Relaxed point defects in Ta6Ir2Pt5Sn7 (P1)

Each is one defect in a periodic cell, named by the atoms that it adds and removes. Nearby atoms may have rearranged, and its site needn't be the most stable one. Unless it was free, the lattice is the bulk crystal's, which may come from another functional.

One interstitial He atom (HeIr2Pt5Sn7Ta6), relaxed in r2SCAN with the lattice free:
21
Lattice="7.6111 -0.0002 -0.0016 -1.2682 7.5097 0.0088 5.0734 6.0167 7.3721" pbc="T T T"
Sn 5.091 4.767 0.539
Pt 3.552 6.982 0.882
Ta 3.794 1.891 1.065
Sn 1.031 6.613 1.583
Pt 7.699 9.082 2.024
Ta 7.61 3.833 2.17
Sn 5.113 8.529 2.456
Pt 5.073 3.399 2.922
Ta 3.729 5.76 3.187
Sn 8.907 10.517 3.813
Ir 8.846 5.324 3.995
Ta 7.626 7.668 4.276
Pt 5.041 7.344 4.818
Sn 6.277 4.922 4.867
Ta 3.787 9.584 5.302
Sn 10.209 6.772 5.876
Ir 8.883 9.157 6.117
Ta 7.585 11.497 6.357
Sn 6.321 8.535 6.879
Pt 5.148 10.891 7.123
He 11.374 13.448 7.375
